Relaxed structures: PtTeS on MoTeS

In the stack, the two sheets are strained by up to about 3% to share a cell.

The stack (Mo4Pt3S7Te7), relaxed in r2SCAN+rVV10:
21
Lattice="6.6071 0 0 -3.3035 5.7219 0 0 0 23.2168" pbc="T T F"
Te 0.001 1.907 6.98
Te 3.304 1.908 6.98
Te -1.651 4.768 6.98
Te 1.652 4.769 6.98
Mo 3.301 0.001 8.893
Mo -1.65 2.859 8.893
Mo 1.655 2.863 8.892
Mo -3.303 5.721 8.892
S 0.008 1.906 10.37
S 3.305 1.908 10.385
S -1.654 4.764 10.381
S 1.646 4.773 10.377
S 2.517 0.176 13.589
S -0.805 2.079 13.598
S 2.52 3.976 13.592
Pt 0.309 0.169 14.771
Pt 3.612 2.077 14.783
Pt 0.308 3.985 14.772
Te 4.717 0.166 16.183
Te 1.406 2.077 16.184
Te -1.891 3.988 16.182
